Relaxed structures from a DFT study of SiMe3(NMe2) adsorbed on AlN(0001), with NH2 on three in four of the top Al atoms and NH3 on the rest

They can include metastable forms and reference structures, such as a clean host or a free molecule. Learned potentials proposed many of the starting structures, and made any amorphous part.

A slab (Al48C5H51N61Si), relaxed in r2SCAN+rVV10 with the first 57 atoms held:
166
Lattice="10.7517 0 0 -5.3759 9.3113 0 0 0 33" pbc="T T F"
H 1.787 0.009 5
H -0.886 1.552 5
H 1.786 3.095 5
H 7.163 3.113 5
H 4.49 4.656 5
H 1.787 6.216 5
H 7.163 6.199 5
H -0.885 7.759 5
H 1.787 9.303 5
N 7.169 0.002 6.022
N 4.48 1.552 6.023
N 9.854 1.552 6.022
N 1.793 3.106 6.022
N 7.169 3.103 6.022
N -0.896 4.656 6.023
N 4.478 4.656 6.022
N -3.583 6.209 6.023
N 1.793 6.206 6.022
N -0.897 7.76 6.023
N 4.48 7.759 6.023
N -3.583 9.31 6.023
Al 3.621 0.063 6.587
Al 0.896 1.552 6.617
Al 6.199 1.552 6.587
Al 3.62 3.041 6.587
Al -1.755 3.167 6.587
Al 0.823 4.656 6.587
Al 6.272 4.656 6.617
Al -1.755 6.144 6.587
Al 3.62 6.271 6.587
Al 0.896 7.76 6.617
Al 6.199 7.759 6.587
Al 3.621 9.248 6.587
N 3.584 0 8.482
N 8.96 0 8.482
N 0.896 1.552 8.482
N 6.272 1.552 8.482
N -1.792 3.104 8.482
N 3.584 3.104 8.482
N 0.896 4.656 8.482
N 6.272 4.656 8.482
N -1.792 6.207 8.482
N 3.584 6.207 8.482
N -4.48 7.759 8.482
N 0.896 7.759 8.482
Al 1.792 0 9.07
Al 7.168 0 9.07
Al -0.896 1.552 9.07
Al 4.48 1.552 9.07
Al 1.792 3.104 9.07
Al 7.168 3.104 9.07
Al -0.896 4.656 9.07
Al 4.48 4.656 9.07
Al -3.584 6.207 9.07
Al 1.792 6.207 9.07
Al -0.896 7.759 9.07
Al 4.48 7.759 9.07
N 1.79 0.007 10.946
N 1.786 3.102 10.949
N 4.485 4.652 10.949
N 1.793 6.213 10.949
N 7.163 6.203 10.946
N -0.889 7.758 10.947
N -0.893 1.549 10.953
N 4.481 1.553 10.957
N 7.169 3.107 10.952
N -0.895 4.654 10.958
N 4.478 7.759 10.957
N 1.787 9.31 10.953
Al 8.953 0.002 11.568
Al 0.895 1.554 11.584
Al 6.277 1.556 11.569
Al 3.575 3.107 11.562
Al 8.96 3.097 11.568
Al 0.904 4.661 11.564
Al 6.272 4.654 11.582
Al -1.797 6.212 11.554
Al 3.585 6.199 11.562
Al -4.474 7.761 11.554
Al 0.898 7.759 11.584
Al -1.794 9.305 11.553
N 3.563 3.101 13.443
N 0.905 4.674 13.447
N -1.802 6.213 13.43
N 3.596 6.192 13.442
N -4.471 7.765 13.43
N -1.793 9.302 13.429
N 0.895 1.554 13.464
N 6.273 1.564 13.455
N -1.782 3.097 13.454
N 6.273 4.654 13.461
N 0.898 7.758 13.464
N 3.571 9.305 13.453
Al 4.469 1.548 13.97
Al -0.895 4.666 13.967
Al 4.488 7.753 13.969
Al 1.798 0.003 14.067
Al 7.153 0.004 14.091
Al 9.857 1.536 14.088
Al 1.771 3.114 14.085
Al 7.179 3.114 14.091
Al 4.483 4.632 14.072
Al 1.814 6.219 14.085
Al 7.162 6.212 14.066
Al -0.898 7.754 14.063
N 1.846 0.082 15.931
N 6.997 0.07 15.937
N 9.879 1.373 15.931
N 4.396 1.517 15.903
N 1.586 3.122 15.928
N 7.304 3.218 15.937
N 4.566 4.464 15.914
N -0.893 4.752 15.9
N 7.067 6.215 15.931
N 1.909 6.391 15.927
N -0.859 7.678 15.926
N 4.549 7.712 15.902
H 0.967 0.506 16.23
H 5.192 0.971 16.248
H 3.506 1.063 16.186
H 4.455 2.493 16.225
H -0.08 4.216 16.231
H -1.765 4.341 16.247
H 7.143 5.241 16.229
H -0.838 5.754 16.172
H 5.385 7.165 16.186
H 3.671 7.28 16.227
H -0.06 8.239 16.226
H 4.63 8.676 16.242
H 7.162 0.951 16.401
H 9.04 1.087 16.413
H 1.813 2.252 16.396
H 7.983 2.645 16.416
H 5.211 5.096 16.374
H -2.91 6.669 16.399
H 1.043 6.686 16.361
H -1.645 8.117 16.391
H -3.531 8.492 16.395
H -0.378 2.071 16.471
H 6.454 3.29 16.482
H 1.944 3.865 16.512
H 3.715 4.465 16.458
H 2.307 5.696 16.544
H 1.991 8.618 16.489
H 0.28 3.107 18.231
H 0.045 6.414 18.224
H 4.351 3.452 18.411
H 4.484 5.81 18.387
H 2.858 2.622 18.863
N 2.755 4.727 18.906
H 3.105 6.803 18.868
C 3.494 3.48 19.091
C 3.639 5.875 19.081
C 0.221 3.302 19.304
C 0.313 6.372 19.281
H 0.88 7.276 19.517
H -0.83 3.452 19.564
H 0.563 2.405 19.825
Si 1.22 4.813 19.757
H -0.619 6.424 19.852
H 3.882 3.361 20.116
H 4.06 5.942 20.098
C 1.494 4.836 21.613
H 2.044 5.725 21.931
H 2.053 3.96 21.951
H 0.539 4.837 22.145

A slab (Al48C5H51N61Si), relaxed in r2SCAN+rVV10 with the first 57 atoms held:
166
Lattice="10.7517 0 0 -5.3759 9.3113 0 0 0 33" pbc="T T F"
H 1.787 0.009 5
H -0.886 1.552 5
H 1.786 3.095 5
H 7.163 3.113 5
H 4.49 4.656 5
H 1.787 6.216 5
H 7.163 6.199 5
H -0.885 7.759 5
H 1.787 9.303 5
N 7.169 0.002 6.022
N 4.48 1.552 6.023
N 9.854 1.552 6.022
N 1.793 3.106 6.022
N 7.169 3.103 6.022
N -0.896 4.656 6.023
N 4.478 4.656 6.022
N -3.583 6.209 6.023
N 1.793 6.206 6.022
N -0.897 7.76 6.023
N 4.48 7.759 6.023
N -3.583 9.31 6.023
Al 3.621 0.063 6.587
Al 0.896 1.552 6.617
Al 6.199 1.552 6.587
Al 3.62 3.041 6.587
Al -1.755 3.167 6.587
Al 0.823 4.656 6.587
Al 6.272 4.656 6.617
Al -1.755 6.144 6.587
Al 3.62 6.271 6.587
Al 0.896 7.76 6.617
Al 6.199 7.759 6.587
Al 3.621 9.248 6.587
N 3.584 0 8.482
N 8.96 0 8.482
N 0.896 1.552 8.482
N 6.272 1.552 8.482
N -1.792 3.104 8.482
N 3.584 3.104 8.482
N 0.896 4.656 8.482
N 6.272 4.656 8.482
N -1.792 6.207 8.482
N 3.584 6.207 8.482
N -4.48 7.759 8.482
N 0.896 7.759 8.482
Al 1.792 0 9.07
Al 7.168 0 9.07
Al -0.896 1.552 9.07
Al 4.48 1.552 9.07
Al 1.792 3.104 9.07
Al 7.168 3.104 9.07
Al -0.896 4.656 9.07
Al 4.48 4.656 9.07
Al -3.584 6.207 9.07
Al 1.792 6.207 9.07
Al -0.896 7.759 9.07
Al 4.48 7.759 9.07
N 1.792 0.008 10.946
N 7.161 6.204 10.946
N -0.89 7.756 10.946
N -0.892 1.549 10.951
N 4.48 1.553 10.959
N 1.786 3.103 10.951
N 7.169 3.109 10.951
N -0.895 4.654 10.958
N 4.483 4.651 10.95
N 1.794 6.213 10.951
N 4.478 7.759 10.958
N 1.787 9.31 10.951
Al 8.953 0.004 11.565
Al 0.895 1.553 11.584
Al 6.279 1.556 11.566
Al 3.575 3.107 11.566
Al 8.961 3.096 11.566
Al 0.903 4.663 11.566
Al 6.27 4.654 11.582
Al -1.799 6.211 11.553
Al 3.586 6.198 11.566
Al -4.473 7.765 11.553
Al 0.897 7.759 11.584
Al -1.792 9.303 11.555
N 6.277 1.566 13.45
N 3.563 3.099 13.45
N 0.902 4.679 13.449
N -1.809 6.209 13.428
N -4.47 7.774 13.428
N -1.786 9.295 13.431
N 3.571 9.309 13.449
N 0.896 1.553 13.463
N -1.782 3.093 13.451
N 6.27 4.654 13.46
N 3.6 6.192 13.451
N 0.895 7.76 13.463
Al 4.476 1.545 13.963
Al -0.9 4.664 13.967
Al 4.489 7.76 13.965
Al 1.807 0.006 14.071
Al 7.154 0.006 14.084
Al 9.859 1.536 14.088
Al 1.766 3.113 14.084
Al 7.18 3.115 14.088
Al 4.486 4.629 14.086
Al 1.811 6.226 14.086
Al 7.154 6.217 14.06
Al -0.902 7.742 14.07
N 7.002 0.057 15.931
N 1.887 0.161 15.92
N 9.895 1.374 15.935
N 4.431 1.48 15.891
N 1.568 3.178 15.925
N 7.305 3.226 15.935
N 4.536 4.427 15.929
N -0.925 4.735 15.895
N 6.989 6.212 15.909
N 1.972 6.365 15.929
N -0.795 7.595 15.918
N 4.572 7.748 15.893
H 3.511 1.062 16.149
H 5.397 7.164 16.15
H 5.205 0.883 16.207
H -0.148 4.162 16.244
H -1.824 4.359 16.218
H 7.119 5.257 16.238
H -0.826 5.739 16.159
H -0.007 8.163 16.223
H 4.697 8.715 16.216
H 0.995 0.52 16.257
H 4.539 2.433 16.251
H 3.693 7.359 16.251
H 7.177 0.923 16.419
H 9.056 1.099 16.423
H 7.964 2.635 16.42
H 1.8 4.033 16.409
H 3.682 4.186 16.412
H 2.611 5.738 16.396
H -0.353 2.076 16.462
H 1.866 2.385 16.477
H 6.445 3.309 16.463
H 5.067 5.084 16.485
H 1.141 6.486 16.493
H -3.14 6.783 16.464
H -1.554 7.831 16.544
H 1.991 8.585 16.46
H -3.265 8.686 16.515
H 2.606 1.269 18.226
H 0.134 8.939 18.22
H -2.707 5.607 18.391
H 6.135 6.981 18.368
H -1.13 6.245 18.863
N -2.703 7.642 18.919
H -4.537 8.674 18.863
C -2.198 6.283 19.086
C -4.154 7.674 19.077
C 2.808 1.236 19.299
C -0.021 8.825 19.295
H 3.498 2.047 19.543
H 0.45 7.889 19.603
H 5.892 0.325 19.795
H 1.871 1.435 19.824
Si -1.825 8.9 19.769
H -2.358 5.888 20.103
H 6.27 7.387 20.09
C -1.959 8.673 21.627
H -1.519 7.728 21.953
H -3 8.689 21.959
H 3.938 0.164 22.156

A slab (Al48C5H51N61Si), relaxed in r2SCAN+rVV10 with the first 57 atoms held:
166
Lattice="10.7517 0 0 -5.3759 9.3113 0 0 0 33" pbc="T T F"
H 1.787 0.009 5
H -0.886 1.552 5
H 1.786 3.095 5
H 7.163 3.113 5
H 4.49 4.656 5
H 1.787 6.216 5
H 7.163 6.199 5
H -0.885 7.759 5
H 1.787 9.303 5
N 7.169 0.002 6.022
N 4.48 1.552 6.023
N 9.854 1.552 6.022
N 1.793 3.106 6.022
N 7.169 3.103 6.022
N -0.896 4.656 6.023
N 4.478 4.656 6.022
N -3.583 6.209 6.023
N 1.793 6.206 6.022
N -0.897 7.76 6.023
N 4.48 7.759 6.023
N -3.583 9.31 6.023
Al 3.621 0.063 6.587
Al 0.896 1.552 6.617
Al 6.199 1.552 6.587
Al 3.62 3.041 6.587
Al -1.755 3.167 6.587
Al 0.823 4.656 6.587
Al 6.272 4.656 6.617
Al -1.755 6.144 6.587
Al 3.62 6.271 6.587
Al 0.896 7.76 6.617
Al 6.199 7.759 6.587
Al 3.621 9.248 6.587
N 3.584 0 8.482
N 8.96 0 8.482
N 0.896 1.552 8.482
N 6.272 1.552 8.482
N -1.792 3.104 8.482
N 3.584 3.104 8.482
N 0.896 4.656 8.482
N 6.272 4.656 8.482
N -1.792 6.207 8.482
N 3.584 6.207 8.482
N -4.48 7.759 8.482
N 0.896 7.759 8.482
Al 1.792 0 9.07
Al 7.168 0 9.07
Al -0.896 1.552 9.07
Al 4.48 1.552 9.07
Al 1.792 3.104 9.07
Al 7.168 3.104 9.07
Al -0.896 4.656 9.07
Al 4.48 4.656 9.07
Al -3.584 6.207 9.07
Al 1.792 6.207 9.07
Al -0.896 7.759 9.07
Al 4.48 7.759 9.07
N 1.792 0.006 10.947
N -0.89 1.549 10.949
N 7.168 3.109 10.949
N 7.163 6.203 10.946
N -0.889 7.756 10.947
N 1.788 9.308 10.949
N 4.479 1.553 10.957
N 1.788 3.102 10.953
N -0.894 4.655 10.957
N 4.483 4.652 10.952
N 1.793 6.211 10.953
N 4.479 7.758 10.958
Al 8.954 0.004 11.562
Al 0.896 1.553 11.585
Al 6.278 1.554 11.559
Al 3.577 3.106 11.569
Al 8.961 3.096 11.56
Al 0.902 4.659 11.568
Al 6.27 4.656 11.582
Al -1.798 6.211 11.556
Al 3.585 6.199 11.568
Al -4.473 7.762 11.555
Al 0.897 7.759 11.585
Al -1.791 9.303 11.555
N 8.949 0 13.442
N 6.277 1.561 13.438
N -1.784 3.093 13.438
N -1.805 6.209 13.432
N -4.47 7.769 13.431
N -1.785 9.297 13.431
N 0.897 1.553 13.465
N 3.57 3.098 13.457
N 0.9 4.668 13.455
N 6.269 4.656 13.461
N 3.595 6.195 13.456
N 0.898 7.758 13.466
Al 4.482 1.542 13.971
Al -0.903 4.657 13.97
Al 4.487 7.763 13.967
Al 1.805 0.004 14.066
Al 7.159 0.013 14.084
Al 9.852 1.538 14.086
Al 1.774 3.107 14.089
Al 7.181 3.108 14.071
Al 4.486 4.636 14.088
Al 1.805 6.219 14.085
Al 7.157 6.213 14.069
Al -0.895 7.746 14.071
N 1.895 0.096 15.927
N -0.819 1.423 15.93
N 4.479 1.452 15.904
N 1.613 3.158 15.937
N 7.249 3.23 15.915
N 4.524 4.468 15.937
N -0.979 4.704 15.902
N 7.032 6.242 15.932
N 1.927 6.324 15.933
N -0.87 7.621 15.934
N 4.566 7.796 15.898
N 1.638 9.296 15.927
H 1.057 0.576 16.25
H 5.302 0.888 16.18
H 3.594 0.991 16.195
H -1.879 4.269 16.172
H -0.941 5.7 16.196
H 5.408 7.26 16.191
H 4.644 8.789 16.176
H -0.175 2.105 16.322
H 4.556 2.396 16.288
H 6.333 3.439 16.303
H -0.203 4.164 16.289
H 7.047 5.282 16.268
H 3.709 7.393 16.281
H -0.048 8.113 16.278
H 1.873 8.368 16.272
H 1.783 4.041 16.396
H 3.673 4.174 16.394
H 2.613 5.741 16.391
H -2.924 6.667 16.393
H -1.638 8.102 16.387
H -3.526 8.511 16.4
H 9.138 1.362 16.549
H 1.97 2.407 16.514
H 7.666 2.498 16.47
H 4.995 5.152 16.514
H 1.099 6.382 16.512
H 7.425 0.649 16.565
H -0.011 0.272 18.215
H 2.544 7.785 18.192
H 6.221 2.491 18.383
H 8.294 3.607 18.384
H -0.966 2.769 18.824
H 6.095 0.796 18.862
N 8.047 1.584 18.894
C 6.607 1.736 19.076
C 8.725 2.867 19.064
C 10.592 0.167 19.292
C 2.534 7.965 19.267
H 1.492 7.952 19.594
H 5.646 8.521 19.599
Si 8.783 0.234 19.744
H 3.034 7.12 19.75
H 0.415 0.954 19.786
H 6.335 2.058 20.094
H 8.637 3.266 20.087
C 8.625 0.451 21.6
H 7.58 0.475 21.919
H 9.099 1.375 21.942
H 3.731 8.935 22.128

A slab (Al48C5H51N61Si), relaxed in r2SCAN+rVV10 with the first 57 atoms held:
166
Lattice="10.7517 0 0 -5.3759 9.3113 0 0 0 33" pbc="T T F"
H 1.787 0.009 5
H -0.886 1.552 5
H 1.786 3.095 5
H 7.163 3.113 5
H 4.49 4.656 5
H 1.787 6.216 5
H 7.163 6.199 5
H -0.885 7.759 5
H 1.787 9.303 5
N 7.169 0.002 6.022
N 4.48 1.552 6.023
N 9.854 1.552 6.022
N 1.793 3.106 6.022
N 7.169 3.103 6.022
N -0.896 4.656 6.023
N 4.478 4.656 6.022
N -3.583 6.209 6.023
N 1.793 6.206 6.022
N -0.897 7.76 6.023
N 4.48 7.759 6.023
N -3.583 9.31 6.023
Al 3.621 0.063 6.587
Al 0.896 1.552 6.617
Al 6.199 1.552 6.587
Al 3.62 3.041 6.587
Al -1.755 3.167 6.587
Al 0.823 4.656 6.587
Al 6.272 4.656 6.617
Al -1.755 6.144 6.587
Al 3.62 6.271 6.587
Al 0.896 7.76 6.617
Al 6.199 7.759 6.587
Al 3.621 9.248 6.587
N 3.584 0 8.482
N 8.96 0 8.482
N 0.896 1.552 8.482
N 6.272 1.552 8.482
N -1.792 3.104 8.482
N 3.584 3.104 8.482
N 0.896 4.656 8.482
N 6.272 4.656 8.482
N -1.792 6.207 8.482
N 3.584 6.207 8.482
N -4.48 7.759 8.482
N 0.896 7.759 8.482
Al 1.792 0 9.07
Al 7.168 0 9.07
Al -0.896 1.552 9.07
Al 4.48 1.552 9.07
Al 1.792 3.104 9.07
Al 7.168 3.104 9.07
Al -0.896 4.656 9.07
Al 4.48 4.656 9.07
Al -3.584 6.207 9.07
Al 1.792 6.207 9.07
Al -0.896 7.759 9.07
Al 4.48 7.759 9.07
N 1.791 0.006 10.946
N 1.787 3.102 10.95
N 4.484 4.651 10.95
N 1.794 6.214 10.949
N 7.163 6.202 10.946
N -0.889 7.757 10.947
N -0.892 1.549 10.951
N 4.481 1.553 10.958
N 7.169 3.108 10.953
N -0.895 4.654 10.957
N 4.478 7.759 10.959
N 1.787 9.31 10.952
Al 8.953 0.003 11.567
Al 0.895 1.553 11.582
Al 6.277 1.555 11.568
Al 3.577 3.107 11.564
Al 8.961 3.097 11.566
Al 0.904 4.662 11.563
Al 6.271 4.654 11.584
Al -1.797 6.212 11.554
Al 3.585 6.197 11.565
Al -4.473 7.761 11.553
Al 0.898 7.759 11.584
Al -1.792 9.304 11.555
N 3.565 3.099 13.446
N 0.904 4.678 13.444
N -1.802 6.212 13.429
N 3.597 6.19 13.448
N -4.469 7.765 13.428
N -1.79 9.298 13.431
N 0.896 1.553 13.461
N 6.274 1.564 13.454
N -1.78 3.096 13.451
N 6.27 4.654 13.464
N 0.899 7.759 13.465
N 3.572 9.308 13.452
Al 4.471 1.546 13.97
Al -0.895 4.666 13.966
Al 4.489 7.755 13.963
Al 1.8 0.002 14.065
Al 7.154 0.005 14.092
Al 9.86 1.537 14.088
Al 1.77 3.116 14.076
Al 7.181 3.113 14.087
Al 4.481 4.628 14.088
Al 1.812 6.223 14.088
Al 7.162 6.212 14.065
Al -0.896 7.75 14.067
N 1.859 0.081 15.93
N 7.005 0.056 15.937
N 9.89 1.378 15.934
N 4.408 1.49 15.905
N 1.581 3.125 15.916
N 7.313 3.217 15.931
N 4.571 4.453 15.929
N -0.896 4.738 15.898
N 7.064 6.217 15.93
N 1.938 6.368 15.932
N -0.849 7.65 15.93
N 4.567 7.731 15.891
H 0.986 0.511 16.237
H 5.202 0.928 16.233
H 3.512 1.04 16.184
H 4.48 2.456 16.246
H -0.087 4.19 16.223
H -1.774 4.327 16.234
H 7.136 5.244 16.23
H -0.839 5.738 16.18
H 5.405 7.183 16.168
H 3.699 7.31 16.244
H -0.031 8.178 16.235
H 4.659 8.698 16.224
H 7.177 0.919 16.43
H 9.052 1.09 16.416
H 1.825 2.259 16.38
H 7.973 2.628 16.416
H 5.2 5.085 16.409
H -2.906 6.667 16.393
H -1.62 8.109 16.402
H -3.517 8.493 16.396
H -0.368 2.08 16.47
H 6.456 3.3 16.461
H 1.956 3.873 16.482
H 3.764 4.328 16.525
H 2.484 5.694 16.45
H 1.087 6.537 16.452
H 1.981 8.58 16.468
H 5.14 6.301 18.237
H 5.419 3.214 18.394
H 0.644 4.805 18.425
H 1.368 2.558 18.508
H 3.047 2.15 18.861
N 2.585 4.206 18.974
H 1.676 6.107 19.02
H 3.759 7.077 19.018
C 2.22 2.802 19.148
C 1.416 5.057 19.162
C 4.589 6.385 19.175
C 5.374 3.443 19.461
H 6.351 3.839 19.753
Si 4.046 4.712 19.801
H 5.262 6.847 19.903
H 5.218 2.511 20.006
H 1.93 2.561 20.184
H 0.964 4.945 20.16
C 3.747 4.825 21.65
H 3.026 5.609 21.894
H 3.364 3.885 22.056
H 4.673 5.057 22.181
